Relaxed structures: InAs/In0.5Al0.5As on InAs0.625P0.375(001)

Each layer is strained to the substrate's lattice, and an alloy is one quasirandom cell.

A superlattice of the two layers (Al12As48In36), relaxed in r2SCAN:
96
Lattice="8.5008 0 0 0 8.5008 0 0 0 35.6602" pbc="T T T"
In 4.266 4.273 0.834
In 8.482 4.272 0.786
In 4.267 8.477 0.792
In 8.484 8.478 0.784
As 2.111 4.27 2.33
As 2.122 8.479 2.315
As 6.387 4.253 2.369
As 6.378 8.497 2.353
In 2.122 2.121 3.851
In 6.38 2.121 3.896
In 2.121 6.379 3.893
In 6.38 6.379 3.903
As 0.012 2.123 5.424
As 4.239 2.124 5.417
As 0.003 6.377 5.442
As 4.247 6.376 5.434
In 0.003 0.004 6.975
In 4.247 0.004 6.971
In 0.004 4.246 6.975
In 4.248 4.246 6.972
As 2.125 0.001 8.517
As 6.376 0.001 8.513
As 2.126 4.249 8.521
As 6.376 4.249 8.517
In 2.123 2.122 10.061
In 6.379 2.122 10.06
In 2.123 6.378 10.062
In 6.379 6.378 10.061
As 0.001 2.123 11.609
As 4.25 2.114 11.596
As 0.002 6.378 11.614
As 4.249 6.387 11.601
In 4.247 4.247 13.119
In 0.005 0.004 13.163
In 4.247 0.004 13.16
In 0.005 4.247 13.154
As 2.127 0.014 14.719
As 6.375 0.004 14.703
As 2.144 4.238 14.682
As 6.358 4.247 14.666
In 6.355 2.141 16.229
In 2.147 6.361 16.222
In 6.354 6.36 16.218
In 2.148 2.142 16.271
As 8.5 6.282 17.729
As 4.274 2.122 17.85
As 8.482 2.219 17.77
As 4.252 6.379 17.81
Al 4.267 4.267 19.133
Al 8.482 4.268 19.136
Al 4.268 8.484 19.152
In 8.478 8.484 19.182
As 2.127 4.252 20.409
As 2.243 0.003 20.54
As 6.37 4.344 20.49
As 6.251 8.409 20.62
In 2.169 2.169 22.019
In 6.337 2.165 22.014
In 2.166 6.336 22.016
Al 6.339 6.338 21.981
As 8.385 6.372 23.363
As 0.001 2.123 23.492
As 4.374 6.258 23.486
As 4.255 2.232 23.616
Al 4.286 4.284 24.973
In 8.459 4.287 24.969
In 4.289 8.459 24.975
In 8.458 8.458 24.97
As 2.232 4.367 26.343
As 6.261 4.253 26.464
As 2.123 8.393 26.462
As 6.375 0.001 26.583
In 2.165 2.165 27.826
Al 6.342 2.161 27.838
Al 2.16 6.342 27.816
Al 6.343 6.343 27.828
As 0.001 6.253 29.079
As 8.394 2.241 29.197
As 4.252 6.372 29.205
As 4.366 2.128 29.322
In 8.462 8.461 30.546
Al 4.283 4.285 30.59
Al 8.466 4.287 30.574
Al 4.285 8.465 30.589
As 2.121 4.255 31.836
As 2.216 0 31.916
As 6.377 4.37 31.963
As 6.281 8.386 32.043
In 2.142 2.15 33.419
In 6.359 2.147 33.426
In 2.141 6.356 33.426
Al 6.359 6.358 33.457
As 0.002 2.126 34.936
As 4.346 6.354 34.89
As 8.406 6.374 34.852
As 4.248 2.143 34.975
